Relaxed structures from a DFT study of Al(C2H5)2 adsorbed on Al/Co-terminated CoAl(110)

They can include metastable forms and reference structures, such as a clean host or a free molecule. Learned potentials proposed many of the starting structures, and made any amorphous part.

A slab (Al33C4Co32H10), relaxed in rev-vdW-DF2 with the first 32 atoms held:
79
Lattice="9.8332 0 0 -3.2777 9.2708 0 0 0 25" pbc="T T F"
Al 0 0 6
Co 2.458 0 6
Al 4.917 0 6
Co 7.375 0 6
Co -0.819 2.318 6
Al 1.639 2.318 6
Co 4.097 2.318 6
Al 6.555 2.318 6
Al -1.639 4.635 6
Co 0.819 4.635 6
Al 3.278 4.635 6
Co 5.736 4.635 6
Co -2.458 6.953 6
Al 0 6.953 6
Co 2.458 6.953 6
Al 4.917 6.953 6
Co 0.819 1.159 8.007
Al 3.278 1.159 8.007
Co 5.736 1.159 8.007
Al 8.194 1.159 8.007
Al 0 3.477 8.007
Co 2.458 3.477 8.007
Al 4.917 3.477 8.007
Co 7.375 3.477 8.007
Co -0.819 5.794 8.007
Al 1.639 5.794 8.007
Co 4.097 5.794 8.007
Al 6.555 5.794 8.007
Al -1.639 8.112 8.007
Co 0.819 8.112 8.007
Al 3.278 8.112 8.007
Co 5.736 8.112 8.007
Co 2.452 0.004 9.992
Al 4.911 0.001 10.01
Co -0.814 2.313 9.99
Al 1.643 2.325 10.012
Co 4.094 2.318 9.999
Al 6.547 2.324 10.012
Al -1.637 4.63 10.009
Co 0.819 4.634 9.998
Al 3.274 4.632 10.022
Co 5.728 4.643 9.988
Al 0.008 6.95 10.013
Co 2.468 6.95 9.991
Co 7.359 6.966 10.011
Co 4.114 9.258 10.009
Al 4.921 6.961 10.057
Al 6.548 9.259 10.052
Co 5.713 1.158 11.933
Co 7.363 3.492 11.933
Co -0.818 5.779 11.929
Co 4.079 5.777 11.946
Co 0.834 8.112 11.936
Co 0.817 1.16 11.96
Al 8.151 1.204 12.048
Co 2.448 3.469 11.951
Al 4.91 3.467 12.146
Al 1.626 5.79 12.143
Al 6.568 5.773 12.068
Al -1.584 8.1 12.064
Al 3.25 8.127 12.08
Al 3.263 1.15 12.163
Al -0.01 3.462 12.156
Co 5.738 8.1 12.229
Al 0.113 0.254 13.966
H 4.649 6.991 14.197
C 5.5 7.673 14.363
H 6.774 5.924 14.704
H 5.024 8.441 15.014
H 1.429 2.801 15.219
C 6.571 6.906 15.162
H -2.279 7.411 15.209
C 0.324 0.991 15.79
H 2.46 1.488 15.795
H 9.197 1.499 16.005
C 1.486 1.98 15.951
H 6.242 6.734 16.201
H 0.402 0.173 16.525
H 1.502 2.432 16.956

A slab (Al33C4Co32H10), relaxed in rev-vdW-DF2 with the first 32 atoms held:
79
Lattice="9.8332 0 0 -3.2777 9.2708 0 0 0 25" pbc="T T F"
Al 0 0 6
Co 2.458 0 6
Al 4.917 0 6
Co 7.375 0 6
Co -0.819 2.318 6
Al 1.639 2.318 6
Co 4.097 2.318 6
Al 6.555 2.318 6
Al -1.639 4.635 6
Co 0.819 4.635 6
Al 3.278 4.635 6
Co 5.736 4.635 6
Co -2.458 6.953 6
Al 0 6.953 6
Co 2.458 6.953 6
Al 4.917 6.953 6
Co 0.819 1.159 8.007
Al 3.278 1.159 8.007
Co 5.736 1.159 8.007
Al 8.194 1.159 8.007
Al 0 3.477 8.007
Co 2.458 3.477 8.007
Al 4.917 3.477 8.007
Co 7.375 3.477 8.007
Co -0.819 5.794 8.007
Al 1.639 5.794 8.007
Co 4.097 5.794 8.007
Al 6.555 5.794 8.007
Al -1.639 8.112 8.007
Co 0.819 8.112 8.007
Al 3.278 8.112 8.007
Co 5.736 8.112 8.007
Al 0.006 -0.001 10.01
Co 7.358 0.012 10.009
Al 1.63 2.321 10.013
Co 4.113 2.305 10.011
Co 9.004 2.321 9.991
Al -1.635 4.639 10.022
Co 0.819 4.637 9.998
Al 3.276 4.641 10.009
Co 5.744 4.628 9.988
Al -0.005 6.946 10.012
Al 4.925 6.947 10.012
Co -2.455 6.952 9.999
Co 2.453 6.958 9.99
Co -0.813 9.267 9.992
Al 4.924 0.012 10.052
Al 6.551 2.31 10.057
Co 0.804 1.159 11.936
Co 2.457 3.492 11.929
Co 7.393 3.494 11.946
Co 4.109 5.779 11.933
Co 5.758 8.113 11.933
Co -0.81 5.802 11.951
Co 0.822 8.111 11.96
Al 3.32 8.067 12.049
Al 8.221 1.144 12.08
Al 3.222 1.172 12.063
Al 0.012 3.482 12.143
Al 4.904 3.499 12.068
Al 6.562 5.804 12.146
Co 5.733 1.171 12.229
Al 1.649 5.809 12.157
Al -1.624 8.121 12.163
Al 1.521 9.021 13.966
H 6.826 2.275 14.197
C 5.975 1.595 14.365
H 4.7 3.344 14.703
H 6.449 0.825 15.015
H 3.925 1.859 15.221
C 4.907 2.364 15.166
H -0.012 6.606 15.22
H -0.895 8.006 15.84
C 1.279 8.288 15.789
C 0.028 7.417 15.965
H 2.188 7.683 15.975
H 5.241 2.542 16.201
H 1.299 9.099 16.535
H -0.01 6.953 16.963

A slab (Al33C4Co32H10), relaxed in rev-vdW-DF2 with the first 32 atoms held:
79
Lattice="9.8332 0 0 -3.2777 9.2708 0 0 0 25" pbc="T T F"
Al 0 0 6
Co 2.458 0 6
Al 4.917 0 6
Co 7.375 0 6
Co -0.819 2.318 6
Al 1.639 2.318 6
Co 4.097 2.318 6
Al 6.555 2.318 6
Al -1.639 4.635 6
Co 0.819 4.635 6
Al 3.278 4.635 6
Co 5.736 4.635 6
Co -2.458 6.953 6
Al 0 6.953 6
Co 2.458 6.953 6
Al 4.917 6.953 6
Co 0.819 1.159 8.007
Al 3.278 1.159 8.007
Co 5.736 1.159 8.007
Al 8.194 1.159 8.007
Al 0 3.477 8.007
Co 2.458 3.477 8.007
Al 4.917 3.477 8.007
Co 7.375 3.477 8.007
Co -0.819 5.794 8.007
Al 1.639 5.794 8.007
Co 4.097 5.794 8.007
Al 6.555 5.794 8.007
Al -1.639 8.112 8.007
Co 0.819 8.112 8.007
Al 3.278 8.112 8.007
Co 5.736 8.112 8.007
Co 7.367 0.007 9.988
Al 1.648 2.315 10.013
Co 4.107 2.315 9.991
Co 8.999 2.33 10.009
Co 0.813 4.639 9.993
Al 3.272 4.637 10.011
Co 5.753 4.623 10.008
Co -2.453 6.948 9.99
Al 0.004 6.959 10.014
Co 2.455 6.954 9.999
Al 4.908 6.96 10.012
Al -3.276 9.266 10.009
Co -0.819 9.269 9.998
Al 1.635 9.267 10.024
Al 6.56 2.325 10.055
Al 8.187 4.624 10.052
Co 0.823 1.145 11.929
Co 5.721 1.145 11.948
Co 2.471 3.476 11.936
Co 4.073 5.795 11.933
Co 5.724 8.127 11.933
Co -0.823 5.794 11.964
Al 6.509 5.839 12.045
Co 0.808 8.103 11.953
Al 8.212 1.136 12.064
Al 3.267 1.154 12.143
Al 0.053 3.465 12.066
Al 4.887 3.494 12.081
Al 3.27 8.105 12.145
Co 7.373 3.461 12.224
Al 1.623 5.785 12.165
Al -1.649 8.098 12.156
Al -1.555 4.888 13.966
H 6.347 2.241 14.168
C 7.134 2.996 14.34
H 8.547 1.363 14.721
H 6.587 3.734 14.964
C 8.245 2.324 15.172
H -0.65 2.907 15.248
H -0.514 7.563 15.23
H -2.266 7.594 15.474
C -1.358 5.62 15.799
C -1.328 7.154 15.849
H 7.903 2.127 16.202
H -0.42 5.213 16.217
H 7.666 5.227 16.439
H -1.179 7.524 16.876

A slab (Al33C4Co32H10), relaxed in rev-vdW-DF2 with the first 32 atoms held:
79
Lattice="9.8332 0 0 -3.2777 9.2708 0 0 0 25" pbc="T T F"
Al 0 0 6
Co 2.458 0 6
Al 4.917 0 6
Co 7.375 0 6
Co -0.819 2.318 6
Al 1.639 2.318 6
Co 4.097 2.318 6
Al 6.555 2.318 6
Al -1.639 4.635 6
Co 0.819 4.635 6
Al 3.278 4.635 6
Co 5.736 4.635 6
Co -2.458 6.953 6
Al 0 6.953 6
Co 2.458 6.953 6
Al 4.917 6.953 6
Co 0.819 1.159 8.007
Al 3.278 1.159 8.007
Co 5.736 1.159 8.007
Al 8.194 1.159 8.007
Al 0 3.477 8.007
Co 2.458 3.477 8.007
Al 4.917 3.477 8.007
Co 7.375 3.477 8.007
Co -0.819 5.794 8.007
Al 1.639 5.794 8.007
Co 4.097 5.794 8.007
Al 6.555 5.794 8.007
Al -1.639 8.112 8.007
Co 0.819 8.112 8.007
Al 3.278 8.112 8.007
Co 5.736 8.112 8.007
Co 2.449 0.005 9.988
Al 4.908 0.005 10.012
Co -0.813 2.31 9.991
Al 1.641 2.323 10.021
Co 4.096 2.32 9.999
Al 6.553 2.323 10.01
Al -1.633 4.628 10.013
Co 0.821 4.636 9.998
Al 3.273 4.629 10.012
Co 5.731 4.64 9.992
Co 2.465 6.95 9.99
Al 0.006 6.954 10.009
Co 7.358 6.964 10.011
Co 4.114 9.259 10.009
Al 4.925 6.964 10.052
Al 6.55 9.264 10.057
Co 0.83 1.182 11.946
Co 5.73 1.179 11.933
Co 7.38 3.462 11.936
Co -0.803 5.798 11.929
Co 0.802 8.118 11.933
Co 2.463 3.488 11.951
Co 4.096 5.795 11.959
Al 3.285 1.168 12.146
Al 8.171 1.179 12.079
Al 0.001 3.49 12.143
Al 6.588 5.746 12.062
Al -1.613 8.107 12.069
Al 3.222 8.136 12.051
Al 4.921 3.493 12.162
Al 1.65 5.808 12.157
Co 5.749 8.112 12.23
Al 4.728 6.751 13.966
H 9.673 0.253 14.2
C 6.06 8.486 14.365
H -1.686 7.918 14.703
H 5.174 8.658 15.018
H 2.958 4.5 15.222
H 7.037 6.658 15.205
C -2.675 7.756 15.161
H 4.582 4.107 15.797
C 4.145 6.257 15.792
C 3.73 4.788 15.953
H 3.283 6.918 16.007
H -2.629 8.123 16.201
H 4.922 6.526 16.527
H 3.327 4.585 16.958

A slab (Al33C4Co32H10), relaxed in rev-vdW-DF2 with the first 32 atoms held:
79
Lattice="9.8332 0 0 -3.2777 9.2708 0 0 0 25" pbc="T T F"
Al 0 0 6
Co 2.458 0 6
Al 4.917 0 6
Co 7.375 0 6
Co -0.819 2.318 6
Al 1.639 2.318 6
Co 4.097 2.318 6
Al 6.555 2.318 6
Al -1.639 4.635 6
Co 0.819 4.635 6
Al 3.278 4.635 6
Co 5.736 4.635 6
Co -2.458 6.953 6
Al 0 6.953 6
Co 2.458 6.953 6
Al 4.917 6.953 6
Co 0.819 1.159 8.007
Al 3.278 1.159 8.007
Co 5.736 1.159 8.007
Al 8.194 1.159 8.007
Al 0 3.477 8.007
Co 2.458 3.477 8.007
Al 4.917 3.477 8.007
Co 7.375 3.477 8.007
Co -0.819 5.794 8.007
Al 1.639 5.794 8.007
Co 4.097 5.794 8.007
Al 6.555 5.794 8.007
Al -1.639 8.112 8.007
Co 0.819 8.112 8.007
Al 3.278 8.112 8.007
Co 5.736 8.112 8.007
Co 7.369 0.004 9.992
Al 9.827 0.001 10.01
Al 1.631 2.324 10.012
Co 4.103 2.313 9.99
Al 6.56 2.325 10.012
Co 9.011 2.318 9.999
Co 0.811 4.643 9.988
Al 3.279 4.63 10.009
Co 5.736 4.634 9.998
Al 8.19 4.632 10.022
Co -2.449 6.95 9.991
Co 2.443 6.966 10.011
Al 4.925 6.95 10.013
Co -0.803 9.258 10.009
Al 0.005 6.961 10.057
Al 1.632 9.259 10.052
Co 0.797 1.158 11.933
Co 2.446 3.492 11.933
Co -0.838 5.777 11.946
Co 4.099 5.779 11.929
Co 5.751 8.112 11.936
Al 3.235 1.204 12.048
Co 5.734 1.16 11.96
Co 7.365 3.469 11.951
Al -0.006 3.467 12.146
Al 1.652 5.772 12.067
Al 6.543 5.79 12.143
Al -1.666 8.127 12.081
Al 3.333 8.1 12.063
Al 8.18 1.15 12.163
Al 4.907 3.462 12.157
Co 0.823 8.101 12.229
Al 5.031 0.253 13.967
H -0.256 6.984 14.197
C 0.59 7.67 14.364
H 1.881 5.932 14.699
H 0.11 8.435 15.016
H 6.433 2.751 15.22
C 1.666 6.909 15.162
H 2.644 7.423 15.215
C 5.247 0.993 15.79
H 7.401 1.403 15.826
H 4.305 1.541 15.988
C 6.445 1.935 15.961
H 1.336 6.727 16.198
H 5.282 0.178 16.532
H 6.463 2.396 16.962
